Relaxed structures: P-3m1 ZrSe2(0001) on Cmce KO(110)

10 cells of ZrSe2(0001) on 4 of KO(110), with [1-100] along [001]; the film is strained by +1.2% and −2.3% in the plane and +1.4% along its normal. The learned potential PET-MAD placed the film on the substrate, for up to three pairs of terminations. DFT then relaxed up to 6 Å on each side of the interface, with the rest of the substrate held and the rest of the film rigid, and the same atoms of each slab alone.

The interface (64 K, 64 O, 80 Se and 40 Zr atoms), relaxed in r2SCAN+rVV10:
248
Lattice="0 6.4235 0 -19.2008 0 0 0 0 56" pbc="T T F"
K -15.499 5.008 6.936
K -10.699 5.008 6.936
K -5.899 5.008 6.936
K -1.098 5.008 6.936
O -17.893 5.947 7.094
O -13.092 5.947 7.094
O -8.292 5.947 7.094
O -3.492 5.947 7.094
K -14.489 1.607 7.781
K -9.688 1.607 7.781
K -4.888 1.607 7.781
K -0.088 1.607 7.781
O -16.978 0.432 7.879
O -12.178 0.432 7.879
O -7.378 0.432 7.879
O -2.578 0.432 7.879
O -15.349 3.647 9.285
O -10.549 3.647 9.285
O -5.748 3.647 9.285
O -0.948 3.647 9.285
K -17.773 4.822 9.402
K -12.973 4.822 9.402
K -8.173 4.822 9.402
K -3.373 4.822 9.402
K -16.857 1.616 10.22
K -12.057 1.616 10.22
K -7.256 1.616 10.22
K -2.456 1.616 10.22
O -14.489 2.761 10.158
O -9.689 2.761 10.158
O -4.888 2.761 10.158
O -0.088 2.761 10.158
K -15.29 4.818 11.738
K -10.489 4.818 11.738
K -5.689 4.818 11.738
K -0.889 4.818 11.738
O -17.68 5.98 11.748
O -12.88 5.98 11.748
O -8.079 5.98 11.748
O -3.279 5.98 11.748
O -16.797 0.443 12.599
O -11.996 0.443 12.599
O -7.196 0.443 12.599
O -2.396 0.443 12.599
K -19.187 1.606 12.609
K -14.386 1.606 12.609
K -9.586 1.606 12.609
K -4.786 1.606 12.609
O -15.192 3.655 14.146
O -10.392 3.655 14.146
O -5.592 3.655 14.146
O -0.792 3.655 14.146
K -17.602 4.818 14.137
K -12.802 4.818 14.137
K -8.002 4.818 14.137
K -3.202 4.818 14.137
K -16.699 1.606 15.007
K -11.899 1.606 15.007
K -7.099 1.606 15.007
K -2.299 1.606 15.007
O -19.109 2.768 14.998
O -14.309 2.768 14.998
O -9.509 2.768 14.998
O -4.708 2.768 14.998
K -15.115 4.818 16.535
K -10.314 4.818 16.535
K -5.514 4.818 16.535
K -0.714 4.818 16.535
O -17.505 5.98 16.545
O -12.705 5.98 16.545
O -7.905 5.98 16.545
O -3.104 5.98 16.545
O -16.622 0.443 17.396
O -11.821 0.443 17.396
O -7.021 0.443 17.396
O -2.221 0.443 17.396
K -19.012 1.606 17.406
K -14.211 1.606 17.406
K -9.411 1.606 17.406
K -4.611 1.606 17.406
O -15.017 3.655 18.943
O -10.217 3.655 18.943
O -5.417 3.655 18.943
O -0.617 3.655 18.943
K -17.427 4.818 18.934
K -12.627 4.818 18.934
K -7.827 4.818 18.934
K -3.027 4.818 18.934
K -16.516 1.606 19.828
K -11.72 1.611 19.831
K -6.918 1.613 19.838
K -2.119 1.612 19.837
O -18.927 2.764 19.758
O -14.127 2.765 19.758
O -9.329 2.77 19.765
O -4.531 2.769 19.768
K -14.927 4.822 21.331
K -0.522 4.824 21.337
K -10.134 4.858 21.323
K -5.337 4.853 21.343
O -17.295 5.95 21.414
O -12.515 5.972 21.427
O -7.723 5.993 21.45
O -2.892 5.968 21.427
K -18.811 1.558 22.1
K -14.045 1.572 22.102
K -9.251 1.603 22.112
K -4.427 1.569 22.13
O -16.428 0.431 22.236
O -11.652 0.464 22.246
O -2.024 0.453 22.245
O -6.85 0.491 22.254
O -14.809 3.671 23.627
O -5.073 3.731 23.591
O -0.307 3.672 23.604
O -10.021 3.757 23.632
K -17.248 4.951 24.012
K -12.525 5.016 24.006
K -2.823 4.996 24.026
K -7.766 5.123 24.036
O -18.615 2.793 24.309
O -13.877 2.819 24.304
O -4.21 2.842 24.323
O -9.068 2.897 24.279
K -1.793 1.837 24.65
K -16.236 1.751 24.69
K -11.48 1.895 24.658
K -6.661 2.047 24.68
Se -18.23 0.383 27.207
Se -14.334 0.38 27.221
Se -16.281 3.63 27.248
Se -10.484 0.339 27.302
Se -6.693 0.311 27.334
Se -2.898 0.347 27.291
Se -12.418 3.601 27.288
Se -8.595 3.558 27.32
Se -4.783 3.559 27.316
Se -0.961 3.606 27.268
Zr -18.22 2.553 28.821
Zr -14.359 2.55 28.84
Zr -16.284 5.772 28.837
Zr -10.506 2.526 28.904
Zr -6.685 2.515 28.927
Zr -2.867 2.529 28.898
Zr -12.441 5.747 28.889
Zr -4.775 5.697 28.941
Zr -0.931 5.746 28.869
Zr -8.605 5.701 28.951
Se -16.294 1.507 30.389
Se -12.47 1.494 30.434
Se -0.903 1.491 30.419
Se -18.193 4.709 30.401
Se -14.389 4.71 30.415
Se -8.615 1.466 30.487
Se -4.757 1.463 30.481
Se -10.556 4.689 30.479
Se -6.686 4.676 30.511
Se -2.815 4.693 30.466
Se -18.207 0.45 33.489
Se -14.367 0.45 33.489
Se -10.527 0.45 33.489
Se -6.687 0.45 33.489
Se -2.846 0.45 33.489
Se -16.287 3.662 33.489
Se -12.447 3.662 33.489
Se -8.607 3.662 33.489
Se -4.766 3.662 33.489
Se -0.926 3.662 33.489
Zr -18.207 2.606 35.069
Zr -14.367 2.606 35.069
Zr -10.526 2.606 35.069
Zr -6.686 2.606 35.069
Zr -2.846 2.606 35.069
Zr -16.287 5.817 35.069
Zr -12.446 5.817 35.069
Zr -8.606 5.817 35.069
Zr -4.766 5.817 35.069
Zr -0.926 5.817 35.069
Se -16.287 1.548 36.649
Se -12.447 1.548 36.649
Se -8.607 1.548 36.649
Se -4.766 1.548 36.649
Se -0.926 1.548 36.649
Se -18.207 4.76 36.649
Se -14.367 4.76 36.649
Se -10.527 4.76 36.649
Se -6.686 4.76 36.649
Se -2.846 4.76 36.649
Se -18.207 0.45 39.768
Se -14.367 0.45 39.768
Se -10.527 0.45 39.768
Se -6.687 0.45 39.768
Se -2.846 0.45 39.768
Se -16.287 3.662 39.768
Se -12.447 3.662 39.768
Se -8.607 3.662 39.768
Se -4.766 3.662 39.768
Se -0.926 3.662 39.768
Zr -18.207 2.606 41.348
Zr -14.367 2.606 41.348
Zr -10.526 2.606 41.348
Zr -6.686 2.606 41.348
Zr -2.846 2.606 41.348
Zr -16.287 5.817 41.348
Zr -12.446 5.817 41.348
Zr -8.606 5.817 41.348
Zr -4.766 5.817 41.348
Zr -0.926 5.817 41.348
Se -16.287 1.548 42.928
Se -12.447 1.548 42.928
Se -8.607 1.548 42.928
Se -4.766 1.548 42.928
Se -0.926 1.548 42.928
Se -18.207 4.76 42.928
Se -14.367 4.76 42.928
Se -10.527 4.76 42.928
Se -6.686 4.76 42.928
Se -2.846 4.76 42.928
Se -18.209 0.499 45.947
Se -14.369 0.499 45.947
Se -10.529 0.499 45.947
Se -6.689 0.499 45.947
Se -2.849 0.499 45.947
Se -16.289 3.711 45.947
Se -12.449 3.711 45.947
Se -8.609 3.711 45.947
Se -4.769 3.711 45.947
Se -0.929 3.711 45.947
Zr -18.213 2.669 47.515
Zr -14.373 2.669 47.515
Zr -10.533 2.669 47.515
Zr -6.693 2.669 47.515
Zr -2.853 2.669 47.515
Zr -16.293 5.88 47.515
Zr -12.453 5.88 47.515
Zr -8.613 5.88 47.515
Zr -4.773 5.88 47.515
Zr -0.933 5.88 47.515
Se -16.289 1.609 49.09
Se -12.449 1.609 49.09
Se -8.609 1.609 49.09
Se -4.769 1.609 49.09
Se -0.928 1.609 49.09
Se -18.209 4.821 49.09
Se -14.369 4.821 49.09
Se -10.529 4.821 49.09
Se -6.689 4.821 49.09
Se -2.849 4.821 49.09

The strained slab of P-3m1 ZrSe2(0001) alone (80 Se and 40 Zr atoms), relaxed in r2SCAN+rVV10:
120
Lattice="0 6.4235 0 -19.2008 0 0 0 0 35.84" pbc="T T F"
Se -18.207 0.404 7.046
Se -14.37 0.404 7.045
Se -10.531 0.402 7.043
Se -6.69 0.401 7.043
Se -2.85 0.4 7.044
Se -16.289 3.615 7.046
Se -12.45 3.615 7.044
Se -8.61 3.616 7.042
Se -4.769 3.615 7.044
Se -0.928 3.615 7.046
Zr -18.214 2.558 8.62
Zr -14.373 2.557 8.621
Zr -10.533 2.558 8.613
Zr -6.694 2.555 8.617
Zr -2.854 2.557 8.617
Zr -16.291 5.769 8.62
Zr -12.453 5.769 8.619
Zr -8.613 5.769 8.619
Zr -4.773 5.768 8.619
Zr -0.931 5.769 8.621
Se -16.289 1.514 10.188
Se -12.448 1.514 10.186
Se -8.611 1.514 10.185
Se -4.771 1.514 10.185
Se -0.93 1.514 10.187
Se -18.21 4.726 10.187
Se -14.368 4.724 10.189
Se -10.53 4.724 10.185
Se -6.691 4.724 10.186
Se -2.851 4.724 10.187
Se -18.206 0.467 13.197
Se -14.366 0.467 13.197
Se -10.526 0.467 13.197
Se -6.686 0.467 13.197
Se -2.846 0.467 13.197
Se -16.286 3.679 13.197
Se -12.446 3.679 13.197
Se -8.606 3.679 13.197
Se -4.766 3.679 13.197
Se -0.925 3.679 13.197
Zr -18.206 2.622 14.776
Zr -14.366 2.622 14.776
Zr -10.525 2.622 14.776
Zr -6.685 2.622 14.776
Zr -2.845 2.622 14.776
Zr -16.286 5.834 14.776
Zr -12.446 5.834 14.776
Zr -8.605 5.834 14.776
Zr -4.765 5.834 14.776
Zr -0.925 5.834 14.776
Se -16.286 1.565 16.356
Se -12.446 1.565 16.356
Se -8.606 1.565 16.356
Se -4.766 1.565 16.356
Se -0.925 1.565 16.356
Se -18.206 4.777 16.356
Se -14.366 4.777 16.356
Se -10.526 4.777 16.356
Se -6.686 4.777 16.356
Se -2.845 4.777 16.356
Se -18.206 0.467 19.476
Se -14.366 0.467 19.476
Se -10.526 0.467 19.476
Se -6.686 0.467 19.476
Se -2.846 0.467 19.476
Se -16.286 3.679 19.476
Se -12.446 3.679 19.476
Se -8.606 3.679 19.476
Se -4.766 3.679 19.476
Se -0.925 3.679 19.476
Zr -18.206 2.622 21.055
Zr -14.366 2.622 21.055
Zr -10.525 2.622 21.055
Zr -6.685 2.622 21.055
Zr -2.845 2.622 21.055
Zr -16.286 5.834 21.055
Zr -12.446 5.834 21.055
Zr -8.605 5.834 21.055
Zr -4.765 5.834 21.055
Zr -0.925 5.834 21.055
Se -16.286 1.565 22.635
Se -12.446 1.565 22.635
Se -8.606 1.565 22.635
Se -4.766 1.565 22.635
Se -0.925 1.565 22.635
Se -18.206 4.777 22.635
Se -14.366 4.777 22.635
Se -10.526 4.777 22.635
Se -6.686 4.777 22.635
Se -2.845 4.777 22.635
Se -18.209 0.515 25.654
Se -14.368 0.515 25.654
Se -10.528 0.515 25.654
Se -6.688 0.515 25.654
Se -2.848 0.515 25.654
Se -16.288 3.727 25.654
Se -12.448 3.727 25.654
Se -8.608 3.727 25.654
Se -4.768 3.727 25.654
Se -0.928 3.727 25.654
Zr -18.212 2.685 27.223
Zr -14.372 2.685 27.223
Zr -10.532 2.685 27.223
Zr -6.692 2.685 27.223
Zr -2.852 2.685 27.223
Zr -16.292 5.897 27.223
Zr -12.452 5.897 27.223
Zr -8.612 5.897 27.223
Zr -4.772 5.897 27.223
Zr -0.932 5.897 27.223
Se -16.288 1.626 28.798
Se -12.448 1.626 28.798
Se -8.608 1.626 28.798
Se -4.768 1.626 28.798
Se -0.928 1.626 28.798
Se -18.208 4.838 28.798
Se -14.368 4.838 28.798
Se -10.528 4.838 28.798
Se -6.688 4.838 28.798
Se -2.848 4.838 28.798
